Relaxed crystal structures

TlSr2TaO6 (P21/c), relaxed in r2SCAN:
{"group": "P2_1/n", "cell": {"a": 5.787, "b": 5.889, "c": 8.215, "beta": 90.06}, "sites": [["Sr", "4e", 0.9907, 0.0416, 0.249], ["Tl", "2c", 0, 0.5, 0], ["Ta", "2b", 0.5, 0, 0], ["O", "4e", 0.0846, 0.4724, 0.2662], ["O", "4e", 0.6895, 0.2747, 0.0479], ["O", "4e", 0.2238, 0.1927, 0.9587]]}

PbTaSbO6 (P312), relaxed in r2SCAN:
{"group": "P312", "cell": {"a": 5.355, "c": 5.33}, "sites": [["Pb", "1a", 0, 0, 0], ["Ta", "1d", "1/3", "2/3", 0.5], ["Sb", "1f", "2/3", "1/3", 0.5], ["O", "6l", 0.3845, 0.0004, 0.294]]}

TlBa4InTa2O12 (P4/m), relaxed in r2SCAN:
{"group": "P4/m", "cell": {"a": 5.904, "c": 8.4}, "sites": [["Ba", "4i", 0, 0.5, 0.2532], ["Tl", "1a", 0, 0, 0], ["In", "1d", 0.5, 0.5, 0.5], ["Ta", "1b", 0, 0, 0.5], ["Ta", "1c", 0.5, 0.5, 0], ["O", "2g", 0, 0, 0.2655], ["O", "2h", 0.5, 0.5, 0.2394], ["O", "4j", 0.2972, 0.2334, 0], ["O", "4k", 0.2313, 0.2477, 0.5]]}

TlBa4InTa2O12 (R-3), relaxed in r2SCAN:
{"group": "R-3", "cell": {"a": 5.918, "c": 28.983}, "sites": [["Tl", "3a", 0, 0, 0], ["In", "3b", 0, 0, 0.5], ["Ta", "6c", 0, 0, 0.2484], ["Ba", "6c", 0, 0, 0.1249], ["Ba", "6c", 0, 0, 0.375], ["O", "18f", 0.3532, 0.1962, 0.0449], ["O", "18f", 0.3476, 0.189, 0.5427]]}

TlBa4InTa2O12 (I41/a), relaxed in r2SCAN:
{"group": "I4_1/a", "origin": 1, "cell": {"a": 8.363, "c": 16.766}, "sites": [["Tl", "4a", 0, 0, 0], ["In", "4b", 0, 0, 0.5], ["Ta", "8e", 0, 0, 0.2518], ["Ba", "16f", 0.2509, 0.2504, 0.125], ["O", "8e", 0, 0, 0.1339], ["O", "8e", 0, 0, 0.371], ["O", "16f", 0.2646, 0.0144, 0.0021], ["O", "16f", 0.2608, 0.0133, 0.4982]]}

TlBa6In2Ta3O18 (I4/m), relaxed in r2SCAN:
{"group": "I4/m", "cell": {"a": 5.893, "c": 25.112}, "sites": [["Tl", "2a", 0, 0, 0], ["In", "4e", 0, 0, 0.3333], ["Ta", "2b", 0, 0, 0.5], ["Ta", "4e", 0, 0, 0.168], ["Ba", "8g", 0, 0.5, 0.0849], ["Ba", "4d", 0, 0.5, 0.25], ["O", "4e", 0, 0, 0.0893], ["O", "4e", 0, 0, 0.247], ["O", "4e", 0, 0, 0.42], ["O", "8h", 0.298, 0.2324, 0], ["O", "16i", 0.2662, 0.2548, 0.3324]]}

TlBa6Lu2Ta3O18 (I4/m), relaxed in r2SCAN:
{"group": "I4/m", "cell": {"a": 5.938, "c": 25.269}, "sites": [["Tl", "2a", 0, 0, 0], ["Lu", "4e", 0, 0, 0.3334], ["Ta", "2b", 0, 0, 0.5], ["Ta", "4e", 0, 0, 0.1674], ["Ba", "8g", 0, 0.5, 0.0836], ["Ba", "4d", 0, 0.5, 0.25], ["O", "4e", 0, 0, 0.0885], ["O", "4e", 0, 0, 0.2459], ["O", "4e", 0, 0, 0.4207], ["O", "8h", 0.2961, 0.2355, 0], ["O", "16i", 0.2761, 0.2489, 0.3328]]}

TlBa6Lu2Ta3O18 (I4/m), relaxed in HSEsol:
{"group": "I4/m", "cell": {"a": 5.872, "c": 25.026}, "sites": [["Tl", "2a", 0, 0, 0], ["Lu", "4e", 0, 0, 0.3334], ["Ta", "2b", 0, 0, 0.5], ["Ta", "4e", 0, 0, 0.1672], ["Ba", "8g", 0, 0.5, 0.0835], ["Ba", "4d", 0, 0.5, 0.25], ["O", "4e", 0, 0, 0.0881], ["O", "4e", 0, 0, 0.2459], ["O", "4e", 0, 0, 0.4207], ["O", "8h", 0.2969, 0.2331, 0], ["O", "16i", 0.2824, 0.2423, 0.333]]}

TlBa6Lu2Ta3O18 (P-3), relaxed in r2SCAN:
{"group": "P-3", "cell": {"a": 5.947, "c": 14.543}, "sites": [["Tl", "1a", 0, 0, 0], ["Lu", "2d", "1/3", "2/3", 0.6662], ["Ta", "1b", 0, 0, 0.5], ["Ta", "2d", "1/3", "2/3", 0.1688], ["Ba", "2c", 0, 0, 0.249], ["Ba", "2d", "1/3", "2/3", 0.9185], ["Ba", "2d", "1/3", "2/3", 0.4173], ["O", "6g", 0.2037, 0.3534, 0.0892], ["O", "6g", 0.8607, 0.6836, 0.421], ["O", "6g", 0.4693, 0.9822, 0.2471]]}

TlBa6Lu2Ta3O18 (C2/m), relaxed in r2SCAN:
{"group": "I2/m", "cell": {"a": 5.952, "b": 5.941, "c": 25.185, "beta": 90.02}, "sites": [["Tl", "2a", 0, 0, 0], ["Lu", "4i", 0.0003, 0, 0.3335], ["Ta", "2c", 0, 0, 0.5], ["Ta", "4i", 0, 0, 0.1672], ["Ba", "4i", 0.5004, 0, 0.0832], ["Ba", "4i", 0.4995, 0, 0.25], ["Ba", "4i", 0.5003, 0, 0.4168], ["O", "4i", 0.0288, 0, 0.0885], ["O", "4i", 0.975, 0, 0.2458], ["O", "4i", 0.0273, 0, 0.4207], ["O", "8j", 0.2656, 0.2649, 0.995], ["O", "8j", 0.2629, 0.2622, 0.3286], ["O", "8j", 0.7373, 0.2624, 0.3373]]}
